Relaxed structures from a DFT study of these cases:
- a 2-atom Co cluster on bare RuO2(110)
- a single Co adatom on bare RuO2(110)
- a 3-atom Co cluster on bare RuO2(110)
- a 4-atom Co cluster on bare RuO2(110)
- a 5-atom Co cluster on bare RuO2(110)
- a 6-atom Co cluster on bare RuO2(110)

They can include metastable forms and reference structures, such as a clean host or a free molecule. Learned potentials proposed many of the starting structures, and made any amorphous part.

A slab (Co6O72Ru36, net moment 11.9 μB), relaxed in PBEsol with the first 36 atoms held:
114
Lattice="11.253 0 0 -4.1649 10.4539 0 0 0 27.3" pbc="T T F"
O 0 0 2
O 8.684 1.742 2
O 6.114 3.484 2
O 3.544 5.227 2
O 0.975 6.969 2
O -1.595 8.711 2
O 2.367 0.725 3.229
Ru 4.342 0.871 3.229
Ru 9.968 0.871 3.229
O 6.316 1.017 3.229
O -0.202 2.467 3.229
Ru 1.772 2.613 3.229
Ru 7.399 2.613 3.229
O 3.747 2.759 3.229
O 8.481 4.21 3.229
Ru -0.797 4.356 3.229
Ru 4.829 4.356 3.229
O 1.177 4.502 3.229
O 5.912 5.952 3.229
Ru 2.259 6.098 3.229
Ru 7.886 6.098 3.229
O -1.393 6.244 3.229
O 3.342 7.694 3.229
Ru -0.31 7.84 3.229
Ru 5.316 7.84 3.229
O 7.291 7.986 3.229
O 0.772 9.437 3.229
Ru -2.88 9.582 3.229
Ru 2.747 9.582 3.229
O 4.721 9.728 3.229
O 0 0 4.457
O 8.684 1.742 4.457
O 6.114 3.484 4.457
O 3.544 5.227 4.457
O 0.975 6.969 4.457
O -1.595 8.711 4.457
O 4.356 0.864 5.11
O 1.769 2.613 5.102
O -0.812 4.358 5.104
O 7.877 6.094 5.112
O 5.312 7.836 5.114
O 2.755 9.571 5.117
Ru 3.063 1.737 6.304
Ru 0.485 3.484 6.303
Ru 9.161 5.225 6.322
Ru 6.595 6.964 6.328
Ru 4.031 8.707 6.336
Ru 1.47 10.447 6.329
O 1.973 0.134 6.363
O 6.723 1.599 6.383
Ru 8.699 1.732 6.39
O -0.589 1.87 6.374
O 4.144 3.346 6.373
Ru 6.113 3.477 6.393
O 8.083 3.616 6.374
O 1.572 5.087 6.372
Ru 3.538 5.228 6.405
O 5.507 5.361 6.385
O -0.998 6.826 6.36
Ru 0.968 6.966 6.411
O 2.938 7.107 6.388
O 7.681 8.567 6.354
Ru -1.602 8.707 6.354
O 0.37 8.847 6.377
O 5.128 10.307 6.382
Ru -4.155 10.442 6.413
O 4.355 0.864 7.524
O 1.762 2.608 7.496
O -0.798 4.364 7.527
O 7.881 6.107 7.557
O 5.328 7.846 7.554
O 2.758 9.581 7.573
O 8.709 1.744 8.33
O 6.136 3.509 8.313
O 3.51 5.258 8.346
O 0.969 6.968 8.339
O -1.662 8.657 8.256
O 7.061 10.444 8.355
O 2.354 0.749 9.403
Ru 4.308 0.897 9.436
Ru 1.709 2.692 9.418
O 3.718 2.805 9.357
Ru -0.826 4.384 9.397
Ru 7.865 6.112 9.44
Ru 5.331 7.849 9.426
O 8.491 4.257 9.549
Ru 4.859 4.415 9.538
Ru -0.443 7.868 9.532
O 0.776 9.464 9.514
Ru 2.78 9.556 9.498
Ru 9.96 0.883 9.558
O 6.342 0.985 9.579
O -0.225 2.517 9.554
Ru 7.449 2.657 9.575
O 1.111 4.53 9.591
O 5.914 5.988 9.58
Ru 2.245 6.115 9.62
O -1.445 6.239 9.599
O 3.391 7.686 9.599
O 7.297 7.968 9.625
Ru -2.795 9.49 9.612
O 4.72 9.709 9.633
O 8.69 1.728 10.681
O 0.995 7.173 10.747
O 3.425 4.976 10.798
O 6.181 3.582 10.856
Co 5.68 1.859 11.167
Co 2.093 1.209 11.284
Co 3.541 3.072 11.28
Co 0.737 8.965 11.312
O -3.314 10.199 11.441
Co -1.686 9.444 11.797
Co 4.09 0.673 12.159
O -0.155 9.404 12.795

A slab (Co6O72Ru36, net moment 7 μB), relaxed in r2SCAN+rVV10 with the first 36 atoms held:
114
Lattice="11.253 0 0 -4.1649 10.4539 0 0 0 27.3" pbc="T T F"
O 0 0 2
O 8.684 1.742 2
O 6.114 3.484 2
O 3.544 5.227 2
O 0.975 6.969 2
O -1.595 8.711 2
O 2.367 0.725 3.229
Ru 4.342 0.871 3.229
Ru 9.968 0.871 3.229
O 6.316 1.017 3.229
O -0.202 2.467 3.229
Ru 1.772 2.613 3.229
Ru 7.399 2.613 3.229
O 3.747 2.759 3.229
O 8.481 4.21 3.229
Ru -0.797 4.356 3.229
Ru 4.829 4.356 3.229
O 1.177 4.502 3.229
O 5.912 5.952 3.229
Ru 2.259 6.098 3.229
Ru 7.886 6.098 3.229
O -1.393 6.244 3.229
O 3.342 7.694 3.229
Ru -0.31 7.84 3.229
Ru 5.316 7.84 3.229
O 7.291 7.986 3.229
O 0.772 9.437 3.229
Ru -2.88 9.582 3.229
Ru 2.747 9.582 3.229
O 4.721 9.728 3.229
O 0 0 4.457
O 8.684 1.742 4.457
O 6.114 3.484 4.457
O 3.544 5.227 4.457
O 0.975 6.969 4.457
O -1.595 8.711 4.457
O 4.35 0.871 5.093
O 1.761 2.617 5.092
O -0.81 4.36 5.096
O 7.886 6.099 5.101
O 5.325 7.835 5.099
O 2.761 9.572 5.097
Ru 3.057 1.746 6.302
Ru 0.484 3.489 6.316
Ru 9.165 5.228 6.331
Ru 6.606 6.967 6.33
Ru 4.03 8.712 6.33
Ru 1.476 10.444 6.315
Ru -0.001 0.004 6.434
O 1.976 0.145 6.378
O 6.714 1.593 6.378
Ru 8.687 1.738 6.439
O -0.594 1.889 6.389
O 4.14 3.341 6.366
Ru 6.113 3.481 6.411
O 8.091 3.628 6.393
O 1.57 5.081 6.386
Ru 3.544 5.227 6.422
O 5.519 5.374 6.385
O -0.998 6.82 6.384
Ru 0.977 6.97 6.422
O 2.949 7.116 6.381
O 7.681 8.569 6.392
Ru -1.593 8.713 6.412
O 0.38 8.856 6.371
O 5.113 10.307 6.393
O 4.359 0.876 7.497
O 1.758 2.615 7.52
O -0.815 4.359 7.569
O 7.883 6.098 7.6
O 5.323 7.829 7.57
O 2.757 9.56 7.558
O 6.134 3.522 8.334
O -1.632 8.658 8.335
O 11.224 0 8.389
O 8.705 1.74 8.394
O 3.539 5.254 8.365
O 0.977 6.959 8.36
O 2.327 0.758 9.402
Ru 4.308 0.906 9.405
Ru 1.662 2.681 9.437
O 3.687 2.811 9.394
Ru -0.86 4.38 9.419
Ru 5.339 7.824 9.42
O 0.73 9.459 9.45
O 6.322 0.996 9.451
Ru 7.871 6.103 9.46
Ru 2.769 9.538 9.529
Ru 7.384 2.618 9.61
Ru 4.837 4.364 9.595
O 1.079 4.553 9.614
Ru 2.25 6.09 9.635
O 3.399 7.647 9.636
Ru -0.329 7.828 9.592
Ru -2.884 9.565 9.607
O 4.769 9.673 9.648
Ru 9.966 0.857 9.693
O -0.284 2.514 9.661
O 8.441 4.226 9.711
O 5.919 5.947 9.713
O -1.423 6.251 9.7
O 7.293 7.982 9.702
O 0.271 0.237 10.91
O 8.447 1.523 10.919
O 5.909 3.195 10.889
O 3.399 4.979 10.891
O 1.089 7.194 10.904
O -1.426 8.94 10.891
Co 1.999 1.039 11.387
Co 2.93 3.227 11.419
Co 6.907 0.53 11.473
Co 0.057 10.018 11.471
Co 4.807 1.834 11.579
Co 1.973 8.679 11.631

A slab (Co6O72Ru36, net moment 8.1 μB), relaxed in RPBE with the first 36 atoms held:
114
Lattice="11.253 0 0 -4.1649 10.4539 0 0 0 27.3" pbc="T T F"
O 0 0 2
O 8.684 1.742 2
O 6.114 3.484 2
O 3.544 5.227 2
O 0.975 6.969 2
O -1.595 8.711 2
O 2.367 0.725 3.229
Ru 4.342 0.871 3.229
Ru 9.968 0.871 3.229
O 6.316 1.017 3.229
O -0.202 2.467 3.229
Ru 1.772 2.613 3.229
Ru 7.399 2.613 3.229
O 3.747 2.759 3.229
O 8.481 4.21 3.229
Ru -0.797 4.356 3.229
Ru 4.829 4.356 3.229
O 1.177 4.502 3.229
O 5.912 5.952 3.229
Ru 2.259 6.098 3.229
Ru 7.886 6.098 3.229
O -1.393 6.244 3.229
O 3.342 7.694 3.229
Ru -0.31 7.84 3.229
Ru 5.316 7.84 3.229
O 7.291 7.986 3.229
O 0.772 9.437 3.229
Ru -2.88 9.582 3.229
Ru 2.747 9.582 3.229
O 4.721 9.728 3.229
O 0 0 4.457
O 8.684 1.742 4.457
O 6.114 3.484 4.457
O 3.544 5.227 4.457
O 0.975 6.969 4.457
O -1.595 8.711 4.457
O 4.342 0.871 5.133
O 1.752 2.624 5.138
O -0.816 4.364 5.145
O 7.886 6.098 5.15
O 5.335 7.831 5.145
O 2.767 9.572 5.138
O 1.969 0.145 6.441
O 6.715 1.597 6.442
Ru 3.046 1.753 6.364
O 4.138 3.345 6.429
Ru 0.475 3.488 6.389
O 1.571 5.085 6.442
Ru 9.16 5.23 6.403
O 5.515 5.368 6.446
O -0.996 6.827 6.446
Ru 6.612 6.965 6.403
O 2.948 7.111 6.443
Ru 4.044 8.707 6.389
O 0.381 8.85 6.428
Ru 1.473 10.443 6.364
Ru -0.001 0.003 6.501
Ru 8.685 1.738 6.501
O -0.602 1.883 6.46
Ru 6.111 3.48 6.466
O 8.084 3.621 6.458
Ru 3.542 5.228 6.475
Ru 0.976 6.968 6.477
O 7.688 8.575 6.457
Ru -1.592 8.715 6.464
O 5.122 10.312 6.46
O 4.342 0.871 7.568
O 1.734 2.621 7.63
O 2.785 9.574 7.63
O -0.815 4.362 7.664
O 7.886 6.098 7.707
O 5.335 7.834 7.664
O 6.144 3.523 8.426
O -1.625 8.674 8.422
O 11.236 0.004 8.508
O 8.704 1.736 8.506
O 3.537 5.242 8.454
O 0.981 6.954 8.457
O 3.733 2.761 9.45
O 0.787 9.435 9.448
Ru 4.343 0.87 9.498
O 2.364 0.762 9.602
O 6.323 0.98 9.598
Ru 1.741 2.675 9.617
Ru -0.843 4.383 9.556
Ru 7.885 6.098 9.62
Ru 5.364 7.813 9.556
Ru 2.78 9.521 9.615
Ru 4.819 4.331 9.719
O 1.105 4.54 9.729
O 3.416 7.656 9.729
Ru -0.304 7.868 9.719
Ru 9.969 0.871 9.839
O -0.248 2.529 9.794
Ru 7.378 2.623 9.756
O 8.458 4.213 9.836
O 5.917 5.93 9.842
Ru 2.261 6.098 9.759
O -1.399 6.266 9.842
O 7.316 7.982 9.839
Ru -2.854 9.572 9.759
O 4.768 9.666 9.793
O 0.271 0.24 11.07
O 8.414 1.499 11.071
O 5.896 3.204 11.061
O 3.387 4.945 11.063
O 1.131 7.251 11.057
O -1.373 8.996 11.07
Co 6.738 0.582 11.633
Co 1.943 1.159 11.635
Co 4.596 2.005 11.788
Co -0.078 10.203 11.796
Co 2.726 3.372 11.881
Co 1.786 8.826 11.877

A slab (Co6O72Ru36, net moment 5.5 μB), relaxed in r2SCAN+rVV10 with the first 36 atoms held:
114
Lattice="11.253 0 0 -4.1649 10.4539 0 0 0 27.3" pbc="T T F"
O 0 0 2
O 8.684 1.742 2
O 6.114 3.484 2
O 3.544 5.227 2
O 0.975 6.969 2
O -1.595 8.711 2
O 2.367 0.725 3.229
Ru 4.342 0.871 3.229
Ru 9.968 0.871 3.229
O 6.316 1.017 3.229
O -0.202 2.467 3.229
Ru 1.772 2.613 3.229
Ru 7.399 2.613 3.229
O 3.747 2.759 3.229
O 8.481 4.21 3.229
Ru -0.797 4.356 3.229
Ru 4.829 4.356 3.229
O 1.177 4.502 3.229
O 5.912 5.952 3.229
Ru 2.259 6.098 3.229
Ru 7.886 6.098 3.229
O -1.393 6.244 3.229
O 3.342 7.694 3.229
Ru -0.31 7.84 3.229
Ru 5.316 7.84 3.229
O 7.291 7.986 3.229
O 0.772 9.437 3.229
Ru -2.88 9.582 3.229
Ru 2.747 9.582 3.229
O 4.721 9.728 3.229
O 0 0 4.457
O 8.684 1.742 4.457
O 6.114 3.484 4.457
O 3.544 5.227 4.457
O 0.975 6.969 4.457
O -1.595 8.711 4.457
O 4.343 0.872 5.103
O 1.772 2.608 5.1
O -0.792 4.352 5.101
O 7.887 6.094 5.1
O 5.314 7.847 5.101
O 2.744 9.586 5.1
Ru 3.058 1.743 6.33
Ru 0.481 3.485 6.329
Ru -2.079 5.222 6.334
Ru 6.61 6.969 6.326
Ru 4.032 8.716 6.325
Ru 1.459 10.452 6.332
Ru 11.25 0.001 6.421
O 1.974 0.147 6.388
O 6.704 1.595 6.391
Ru 8.679 1.744 6.428
O -0.601 1.889 6.392
O 4.135 3.343 6.387
Ru 6.112 3.487 6.416
O 8.085 3.629 6.384
O 1.568 5.079 6.374
Ru 3.541 5.231 6.419
O 5.516 5.374 6.386
O -0.999 6.822 6.377
Ru 0.977 6.965 6.407
O 2.953 7.117 6.373
O 7.688 8.566 6.382
Ru -1.592 8.71 6.407
O 0.383 8.854 6.375
O 5.112 10.309 6.39
O 7.887 6.088 7.542
O 5.31 7.838 7.548
O 4.338 0.864 7.581
O 1.777 2.607 7.566
O -0.794 4.353 7.561
O 2.734 9.579 7.579
O 6.083 3.474 8.34
O 1.005 6.964 8.326
O -1.561 8.731 8.335
O 11.238 0.007 8.359
O 8.661 1.726 8.371
O 3.506 5.242 8.364
Ru 4.34 0.863 9.44
Ru 1.798 2.589 9.419
Ru 5.222 7.849 9.434
O 7.244 7.998 9.433
Ru 2.718 9.589 9.434
O 8.486 4.183 9.514
Ru -0.758 4.284 9.52
Ru 7.87 6.094 9.467
Ru 9.954 0.857 9.636
O -0.157 2.41 9.607
Ru 7.341 2.6 9.596
O 3.76 2.733 9.622
O 1.195 4.44 9.613
Ru 4.793 4.364 9.619
O 5.864 5.983 9.557
O -1.373 6.21 9.552
Ru -0.272 7.839 9.574
O 0.764 9.44 9.642
Ru -2.855 9.603 9.576
O 4.66 9.745 9.618
O 2.387 0.719 9.671
O 6.284 1.008 9.686
Ru 2.226 6.083 9.678
O 3.294 7.719 9.701
O 3.514 5.237 10.769
O -1.656 8.562 10.849
O 8.746 1.873 10.903
O 6.219 3.733 10.899
O 0.866 6.824 10.932
O 6.996 10.273 10.895
Co 6.838 8.468 11.328
Co 9.029 3.638 11.41
Co -0.487 5.638 11.517
Co 6.953 5.339 11.581
Co -2.549 7.114 11.6
Co 8.887 5.293 12.873

A slab (Co6O72Ru36, net moment 8.6 μB), relaxed in RPBE with the first 36 atoms held:
114
Lattice="11.253 0 0 -4.1649 10.4539 0 0 0 27.3" pbc="T T F"
O 0 0 2
O 8.684 1.742 2
O 6.114 3.484 2
O 3.544 5.227 2
O 0.975 6.969 2
O -1.595 8.711 2
O 2.367 0.725 3.229
Ru 4.342 0.871 3.229
Ru 9.968 0.871 3.229
O 6.316 1.017 3.229
O -0.202 2.467 3.229
Ru 1.772 2.613 3.229
Ru 7.399 2.613 3.229
O 3.747 2.759 3.229
O 8.481 4.21 3.229
Ru -0.797 4.356 3.229
Ru 4.829 4.356 3.229
O 1.177 4.502 3.229
O 5.912 5.952 3.229
Ru 2.259 6.098 3.229
Ru 7.886 6.098 3.229
O -1.393 6.244 3.229
O 3.342 7.694 3.229
Ru -0.31 7.84 3.229
Ru 5.316 7.84 3.229
O 7.291 7.986 3.229
O 0.772 9.437 3.229
Ru -2.88 9.582 3.229
Ru 2.747 9.582 3.229
O 4.721 9.728 3.229
O 0 0 4.457
O 8.684 1.742 4.457
O 6.114 3.484 4.457
O 3.544 5.227 4.457
O 0.975 6.969 4.457
O -1.595 8.711 4.457
O 4.347 0.87 5.148
O 1.781 2.603 5.143
O -0.792 4.352 5.142
O 7.883 6.104 5.146
O 5.318 7.858 5.149
O 2.745 9.591 5.146
Ru 5.628 0.003 6.401
Ru 3.065 1.737 6.394
O 4.141 3.348 6.45
Ru 0.489 3.482 6.384
O 8.084 3.632 6.442
O 1.575 5.084 6.432
Ru -2.081 5.229 6.392
O 5.513 5.374 6.437
O -0.994 6.826 6.441
Ru 6.605 6.976 6.397
O 2.951 7.115 6.434
Ru 4.033 8.721 6.395
O 0.383 8.852 6.429
Ru -0.001 0.003 6.482
O 1.974 0.138 6.455
O 6.71 1.607 6.452
Ru 8.679 1.751 6.49
O -0.602 1.885 6.451
Ru 6.111 3.492 6.462
Ru 3.543 5.232 6.478
Ru 0.981 6.967 6.454
O 7.694 8.573 6.455
Ru -1.586 8.709 6.469
O 5.116 10.322 6.465
O 1.783 2.603 7.647
O -0.791 4.345 7.632
O 7.888 6.094 7.648
O 4.345 0.859 7.683
O 5.299 7.844 7.651
O 2.736 9.586 7.673
O 6.097 3.498 8.425
O 1 6.971 8.411
O -1.543 8.736 8.448
O -0.005 0.017 8.461
O 8.672 1.753 8.481
O 3.525 5.248 8.459
Ru 1.82 2.59 9.542
Ru 4.356 0.864 9.591
Ru -0.741 4.297 9.609
Ru 7.876 6.107 9.623
Ru 5.236 7.856 9.602
O 7.253 7.995 9.596
Ru 2.719 9.611 9.575
O -0.133 2.432 9.731
Ru 7.344 2.639 9.744
O 8.498 4.217 9.661
O 1.199 4.439 9.701
O 5.892 5.999 9.676
O -1.366 6.202 9.664
Ru -0.258 7.815 9.733
Ru -2.845 9.595 9.703
O 4.658 9.755 9.747
O 2.399 0.722 9.787
Ru 9.958 0.875 9.766
O 6.3 1.032 9.779
O 3.776 2.734 9.76
Ru 4.83 4.38 9.756
Ru 2.216 6.1 9.787
O 3.304 7.742 9.823
O 0.773 9.439 9.798
O 3.532 5.24 10.844
O 8.764 1.914 11.035
O -1.679 8.522 11.003
O 7.014 10.327 11.043
O 6.208 3.734 11.123
O 0.852 6.761 11.157
Co 6.809 8.52 11.491
Co 9.083 3.702 11.607
Co -0.608 5.696 11.707
Co 7.137 5.174 11.915
Co -2.629 7.144 11.887
Co 8.952 5.342 13.256
